Computed properties of Ta5Nb3O12 (P1)

This crystal was built from Nb2O3 (R-3; itself a constructed crystal) by replacing 62.5% of the Nb by Ta in an ordered pattern.

Method
The geometry is from HSE06 (VASP, 520 eV cutoff). Values from r2SCAN (VASP) and the machine-learned potential SevenNet-l3i5+D3(BJ) follow a separate relaxation.

Computing times, on virtual CPUs of a shared Intel Xeon server
Method | k-points | One run
HSE06 (VASP) | 2×2×2 | 9.9 min on 16 CPUs
r2SCAN (VASP) | 3×3×3 | 8.8 min on 2 CPUs
TASK (VASP) | 3×3×3 | 7 min on 2 CPUs
mBJ (VASP) | 3×3×3 | 33 min on 2 CPUs
SevenNet-l3i5+D3(BJ) | n/a | 1.3 s on 1 CPU
One run is the wall time to compute the 20-atom cell from scratch, at fixed geometry with those k-points, plus any analysis of its bands, orbitals and charges, which differs between methods. Semilocal runs correct the energies, forces and stresses of HSE06 (VASP) for a coarse k-mesh, and a single run's time leaves them out.

The HSE06 k-mesh is coarse, which can put its gap about 0.1 eV off.

Structure
The crystal is triclinic (P1). Its primitive cell in extended XYZ format, in Å:
20
Lattice="4.029 2.3174 4.8242 -4.029 2.3015 4.8319 -0.0138 -4.6512 4.8435" pbc="T T T"
O -0.665 1.378 9.811
O 0.655 -1.411 4.685
O -0.928 -1.272 9.811
O 0.897 1.231 4.704
O 1.514 -0.165 9.824
O -1.527 0.16 4.682
O -0.317 -3.007 7.223
O 0.295 2.961 7.259
O 2.739 1.199 7.188
O -2.75 -1.239 7.324
O -2.429 1.722 7.214
O 2.426 -1.75 7.269
Ta -0.02 -0.008 3.235
Ta 0.009 -0.017 11.258
Ta -0.68 1.426 6.137
Ta 1.579 -0.155 6.14
Ta -1.594 0.116 8.366
Nb 0.668 -1.456 8.364
Nb -0.915 -1.321 6.141
Nb 0.904 1.285 8.361

Properties
Method | Band gap (eV) | Formation energy (eV/atom) | Volume per atom (Å³) | Harmonic-mean hole mass (m_e)
HSE06 | 0.97 | −2.541 | 13.55 | n/a
r2SCAN | 0.56 | −2.651 | 13.69 | 1.36
SevenNet-l3i5+D3(BJ) | n/a | −2.348 | 13.75 | n/a

In HSE06 the gap is indirect; the valence edge is mainly Nb d, Ta d and O p. PBEsol in the program VASP disagrees on the harmonic-mean hole mass, giving 2.36 m_e.

Stability
Its HSE06 energy of mixing from Nb2O3 and Ta2O3 in the R-3 structure is −25 meV/atom.